Relaxed structures from a DFT study of the reaction H* + Cl* → HCl(g) (recombinative desorption) at the two atoms of one dimer (Ge-H and Sn-Cl) on otherwise H-covered Ge(001)-2×1

They can include metastable forms and reference structures, such as a clean host or a free molecule. Learned potentials proposed many of the starting structures, and made any amorphous part.

A slab (ClGe111H47Sn), relaxed in r2SCAN+rVV10 with the first 64 atoms held:
160
Lattice="16.001 0 0 0 16.001 0 0 0 25" pbc="T T F"
H 2 0.829 6
H 6 0.829 6
H 10.001 0.829 6
H 14.001 0.829 6
H 2 3.171 6
H 6 3.171 6
H 10.001 3.171 6
H 14.001 3.171 6
H 2 4.829 6
H 6 4.829 6
H 10.001 4.829 6
H 14.001 4.829 6
H 2 7.171 6
H 6 7.171 6
H 10.001 7.171 6
H 14.001 7.171 6
H 2 8.83 6
H 6 8.83 6
H 10.001 8.83 6
H 14.001 8.83 6
H 2 11.172 6
H 6 11.172 6
H 10.001 11.172 6
H 14.001 11.172 6
H 2 12.83 6
H 6 12.83 6
H 10.001 12.83 6
H 14.001 12.83 6
H 2 15.172 6
H 6 15.172 6
H 10.001 15.172 6
H 14.001 15.172 6
Ge 2 2 7
Ge 6 2 7
Ge 10.001 2 7
Ge 14.001 2 7
Ge 2 6 7
Ge 6 6 7
Ge 10.001 6 7
Ge 14.001 6 7
Ge 2 10.001 7
Ge 6 10.001 7
Ge 10.001 10.001 7
Ge 14.001 10.001 7
Ge 2 14.001 7
Ge 6 14.001 7
Ge 10.001 14.001 7
Ge 14.001 14.001 7
Ge 0 2 8.414
Ge 4 2 8.414
Ge 8.001 2 8.414
Ge 12.001 2 8.414
Ge 0 6 8.414
Ge 4 6 8.414
Ge 8.001 6 8.414
Ge 12.001 6 8.414
Ge 0 10.001 8.414
Ge 4 10.001 8.414
Ge 8.001 10.001 8.414
Ge 12.001 10.001 8.414
Ge 0 14.001 8.414
Ge 4 14.001 8.414
Ge 8.001 14.001 8.414
Ge 12.001 14.001 8.414
Ge 4.029 0 9.822
Ge 7.964 0 9.819
Ge 12.032 0 9.822
Ge 15.97 0 9.821
Ge 4.029 3.999 9.819
Ge 7.97 4.001 9.823
Ge 12.028 4.002 9.826
Ge 15.974 3.998 9.817
Ge 4.034 8 9.823
Ge 7.974 8.001 9.83
Ge 12.032 8 9.826
Ge 15.969 8.001 9.826
Ge 4.029 12.002 9.819
Ge 7.97 12 9.823
Ge 12.028 11.999 9.826
Ge 15.974 12.003 9.818
Ge 1.999 0 11.15
Ge 9.995 0 11.141
Ge 2 3.999 11.149
Ge 2 12.001 11.149
Ge 9.997 4.009 11.16
Ge 2.002 8 11.15
Ge 10.008 8 11.166
Ge 9.996 11.992 11.16
Ge 5.997 0 11.318
Ge 14.002 0 11.318
Ge 5.995 3.995 11.313
Ge 14.008 3.99 11.309
Ge 6.002 8.001 11.324
Ge 13.998 8 11.327
Ge 5.996 12.005 11.313
Ge 14.008 12.01 11.309
Ge 1.998 2 12.513
Ge 9.995 1.997 12.508
Ge 2.002 5.999 12.512
Ge 10.004 6.006 12.544
Ge 2.002 10.001 12.512
Ge 10.004 9.995 12.543
Ge 1.998 14.001 12.513
Ge 9.995 14.004 12.508
Ge 5.995 1.999 12.78
Ge 14.001 1.997 12.782
Ge 5.992 5.989 12.775
Ge 14.023 5.982 12.77
Ge 5.992 10.011 12.776
Ge 14.023 10.018 12.77
Ge 5.995 14.002 12.78
Ge 14.001 14.003 12.782
Ge 0.117 2 14.074
Ge 3.88 1.999 14.072
Ge 8.113 1.997 14.067
Ge 11.878 1.976 14.063
Ge 11.925 5.898 14.07
Ge 0.125 5.998 14.075
Ge 3.881 5.998 14.072
Ge 8.095 5.991 14.083
Ge 0.125 10.002 14.075
Ge 3.882 10.002 14.072
Ge 8.095 10.01 14.083
Ge 11.925 10.102 14.07
Ge 0.117 14 14.074
Ge 3.88 14 14.072
Ge 8.113 14.004 14.067
Ge 11.878 14.024 14.063
Ge 0.751 0 15.334
Ge 3.246 -0.001 15.333
Ge 8.747 0 15.333
Ge 11.24 0 15.332
Ge 11.243 3.943 15.343
Ge 0.753 3.998 15.337
Ge 3.248 3.999 15.334
Ge 8.747 3.989 15.339
Ge 0.75 8 15.337
Ge 3.247 8 15.331
Ge 0.753 12.002 15.337
Ge 3.248 12.002 15.335
Ge 8.748 12.012 15.339
Ge 11.243 12.057 15.344
Ge 8.566 8.001 15.393
Sn 11.236 8 15.458
H 0.215 -0.001 16.776
H 3.784 0 16.774
H 8.208 0 16.773
H 11.784 0 16.771
H 0.215 3.999 16.777
H 3.787 3.999 16.774
H 8.214 3.98 16.782
H 11.788 3.957 16.779
H 0.215 7.999 16.777
H 3.786 8.001 16.771
H 7.924 8.001 16.789
H 0.215 12 16.778
H 3.787 12.003 16.775
H 8.214 12.02 16.781
H 11.788 12.045 16.779
Cl 12.079 8.001 17.673
